Relaxed structures: Pnma YF3(010) on F-43m AlP(110)

3 cells of YF3(010) on 4 of AlP(110), with [101] along [1-10]; the film is strained by +2.8% and −1.0% in the plane and −0.2% along its normal. The learned potential PET-MAD placed the film on the substrate, for up to three pairs of terminations. DFT then relaxed up to 6 Å on each side of the interface, with the rest of the substrate held and the rest of the film rigid, and the same atoms of each slab alone.

The strained slab of Pnma YF3(010) alone (108 F and 36 Y atoms), relaxed in r2SCAN+rVV10:
144
Lattice="7.7267 0 0 0 10.9272 0 0 0 33.6" pbc="T T F"
F 5.194 1.832 7.008
F 2.101 2.922 7.008
F 0.047 5.479 7.01
F 4.675 6.563 7.008
F 2.616 9.119 7.008
F 7.249 10.205 7.009
F 1.4 0.496 8.193
F 7.248 3.302 8.191
F 3.978 4.138 8.194
F 2.102 6.945 8.196
F 6.551 7.777 8.194
F 4.67 10.585 8.192
Y 6.855 1.074 8.258
Y 3.37 1.608 8.258
Y 1.706 4.716 8.258
Y 5.948 5.253 8.259
Y 4.275 8.357 8.258
Y 0.793 8.894 8.259
F 5.186 1.908 9.578
F 2.027 2.905 9.578
F 0.037 5.551 9.578
F 4.601 6.546 9.578
F 2.608 9.194 9.579
F 7.177 10.19 9.578
F 3.031 0.736 10.384
F 7.564 1.683 10.384
F 5.607 4.378 10.383
F 2.414 5.325 10.385
F 0.456 8.021 10.384
F 4.988 8.967 10.384
F 5.469 0.238 11.694
Y 1.696 2.07 11.685
Y 5.862 2.498 11.685
F 3.696 3.192 11.691
F 0.319 3.881 11.695
Y 4.271 5.712 11.685
Y 0.712 6.141 11.686
F 6.271 6.834 11.692
F 2.893 7.523 11.693
Y 6.846 9.354 11.685
Y 3.287 9.783 11.685
F 1.12 10.477 11.692
F 3.057 0.745 12.96
F 7.567 1.653 12.962
F 5.633 4.388 12.96
F 2.416 5.296 12.962
F 0.482 8.03 12.96
F 4.992 8.938 12.962
F 5.214 1.95 13.817
F 1.996 2.858 13.819
F 0.063 5.592 13.817
F 4.571 6.501 13.819
F 2.639 9.235 13.817
F 7.147 10.143 13.819
F 1.358 0.402 15.095
Y 6.923 1.109 15.095
Y 3.356 1.522 15.095
F 7.32 3.37 15.095
F 3.933 4.044 15.095
Y 1.772 4.751 15.095
Y 5.932 5.165 15.095
F 2.169 7.012 15.095
F 6.509 7.687 15.095
Y 4.348 8.393 15.095
Y 0.781 8.807 15.095
F 4.744 10.654 15.095
F 5.213 1.948 16.374
F 1.996 2.86 16.373
F 0.062 5.591 16.374
F 4.572 6.502 16.373
F 2.637 9.233 16.374
F 7.147 10.145 16.373
F 3.057 0.746 17.229
F 7.567 1.653 17.229
F 5.633 4.389 17.229
F 2.416 5.295 17.229
F 0.482 8.031 17.229
F 4.992 8.938 17.229
F 5.458 0.234 18.505
Y 1.698 2.086 18.506
Y 5.857 2.497 18.506
F 3.696 3.201 18.508
F 0.307 3.876 18.505
Y 4.273 5.728 18.506
Y 0.706 6.139 18.506
F 6.272 6.843 18.508
F 2.883 7.518 18.505
Y 6.849 9.37 18.506
Y 3.282 9.782 18.506
F 1.121 10.485 18.508
F 3.057 0.745 19.782
F 7.567 1.653 19.784
F 5.633 4.388 19.782
F 2.416 5.296 19.784
F 0.482 8.03 19.782
F 4.992 8.938 19.784
F 5.214 1.95 20.64
F 1.996 2.858 20.641
F 0.063 5.592 20.64
F 4.571 6.501 20.641
F 2.639 9.235 20.64
F 7.147 10.143 20.641
F 1.36 0.405 21.913
Y 6.923 1.111 21.926
Y 3.355 1.529 21.925
F 7.317 3.368 21.912
F 3.935 4.047 21.913
Y 1.772 4.753 21.926
Y 5.931 5.171 21.925
F 2.166 7.01 21.912
F 6.511 7.689 21.913
Y 4.348 8.396 21.926
Y 0.78 8.813 21.925
F 4.742 10.652 21.912
F 5.219 1.926 23.218
F 2.022 2.865 23.221
F 0.067 5.568 23.218
F 4.598 6.508 23.221
F 2.643 9.21 23.218
F 7.173 10.15 23.221
F 3.03 0.701 24.038
F 7.598 1.693 24.039
F 5.606 4.343 24.038
F 2.446 5.335 24.039
F 0.455 7.986 24.038
F 5.022 8.977 24.039
F 5.532 0.302 25.425
Y 1.685 2.006 25.36
Y 5.919 2.53 25.357
F 3.655 3.109 25.424
F 0.381 3.945 25.425
Y 4.261 5.648 25.36
Y 0.768 6.173 25.357
F 6.231 6.752 25.424
F 2.957 7.587 25.425
Y 6.836 9.29 25.36
Y 3.344 9.815 25.357
F 1.08 10.394 25.424
F 2.952 0.69 26.62
F 7.581 1.771 26.619
F 5.528 4.332 26.62
F 2.43 5.413 26.619
F 0.377 7.975 26.62
F 5.005 9.056 26.619
